Relaxed surfaces of AlO3NPr2 (I4mm)

Miller indices refer to the conventional cell with roughly a = 3.7 Å, c = 12.7 Å. A slab's termination, or an adsorbate's site, needn't be the most stable one. Unless it was free, the lattice is the bulk crystal's, which may come from another functional.

A (101) slab (4 Al, 4 N, 12 O and 8 Pr atoms), relaxed in r2SCAN with the first 10 atoms held:
28
Lattice="3.7371 0 0 -1.8685 6.5957 0 0 0 29.3278" pbc="T T F"
Pr 0 2.136 12.659
O 1.869 3.816 13.156
Pr 0 5.626 13.69
O 1.869 1.364 14.38
O 0 3.287 14.948
Al 1.869 3.429 14.99
N 1.869 5.37 15.563
Pr 0 1.077 16.243
O 1.869 2.758 16.74
Pr 0 4.567 17.274
O 0 5.349 7.613
Al 1.869 5.854 7.917
N 0 0.931 8.628
Pr 0 3.193 9.105
O 1.869 4.775 9.413
Pr 1.869 0.143 10.108
O 1.869 2.482 10.778
O 0 4.356 11.314
Al 1.869 4.485 11.399
N 1.869 6.421 11.943
O 1.869 0.336 17.923
O 0 2.194 18.513
Al 1.869 2.248 18.562
N 1.869 4.296 19.097
Pr 1.869 6.555 20.036
O 1.869 1.849 20.415
Pr 0 3.5 20.642
O 0 5.658 21.171

A (114) slab (6 Al, 6 N, 18 O and 12 Pr atoms), relaxed in r2SCAN with the first 17 atoms held:
42
Lattice="5.285 0 0 2.6425 8.2427 0 0 0 27.7271" pbc="T T F"
Pr 2.642 4.869 11.726
O 3.964 7.061 11.836
O 6.606 7.061 11.836
Pr 2.642 1.113 12.031
N 5.285 1.332 12.214
Al 5.285 6.327 12.944
O 2.642 2.981 13.592
Pr 5.285 3.174 13.754
O 3.964 5.367 13.864
O 6.606 5.367 13.864
Pr 2.642 7.661 14.059
N 5.285 7.881 14.242
Al 2.642 4.633 14.972
O 5.285 1.286 15.62
Pr 2.642 1.48 15.782
O 1.321 3.672 15.891
O 3.964 3.672 15.891
O 2.665 2.204 7.537
Pr 2.539 4.389 8.009
N 5.45 4.585 8.448
Al 2.645 1.481 9.065
O 1.324 0.524 9.739
O 3.948 0.496 9.739
O 2.679 6.247 9.698
Pr 5.29 6.482 9.718
Pr 5.276 2.79 9.973
N 2.649 3.007 10.222
Al 2.648 7.922 10.735
O 5.277 4.649 11.635
Pr 5.283 5.946 16.002
N 2.633 6.174 16.309
Al 5.29 2.997 17.117
O 5.252 7.843 17.697
Pr 2.626 8.02 17.766
O 1.32 1.979 18.021
O 3.953 1.996 17.987
Pr 2.637 4.406 18.036
N 5.324 4.643 18.221
Al 2.652 1.128 18.777
O 2.818 6.319 19.431
Pr 5.16 6.343 19.807
O 2.77 0.34 20.26

A (110) slab (4 Al, 4 N, 12 O and 8 Pr atoms), relaxed in r2SCAN:
28
Lattice="5.285 0 0 -2.6425 6.3255 0 0 0 26.13" pbc="T T F"
O -1.024 6.218 8.042
Pr 2.635 1.788 9.112
N -0.104 1.959 9.145
O 2.535 4.281 9.122
Pr -0.029 4.395 9.119
Al -2.469 6.315 9.138
O 1.228 6.192 10.262
O -1.405 6.161 10.595
Al 2.637 0.017 11.739
Pr -0.028 1.739 11.724
N 2.616 2.026 11.68
O -0.003 4.174 11.731
Pr 2.598 4.429 11.738
O 1.376 6.203 12.963
O -1.266 6.203 13.167
Al -0.006 0.017 14.391
Pr 2.614 1.739 14.406
N -0.026 2.026 14.45
O 2.64 4.174 14.399
Pr -0.044 4.429 14.392
O 1.238 6.161 15.535
O -1.415 6.192 15.868
Pr -0.007 1.788 17.018
N 2.538 1.959 16.985
O -0.107 4.281 17.008
Pr 2.614 4.395 17.011
Al 0.174 6.315 16.992
O 1.619 6.218 18.088

A (001) slab (2 Al, 2 N, 6 O and 4 Pr atoms), relaxed in r2SCAN with the first 4 atoms held:
14
Lattice="3.7371 0 0 0 3.7371 0 0 0 26.0627" pbc="T T F"
Pr 1.869 1.869 11.671
N 0 0 11.957
O 1.869 1.869 14.105
Pr 0 0 14.358
O 0 0 7.755
Pr 1.869 1.869 8.049
O 1.869 0 9.722
O 0 1.869 9.722
Al 0 0 9.935
O 1.869 0 16.07
O 0 1.869 16.07
Al 1.869 1.869 16.307
Pr 0 0 18.063
N 1.869 1.869 18.25
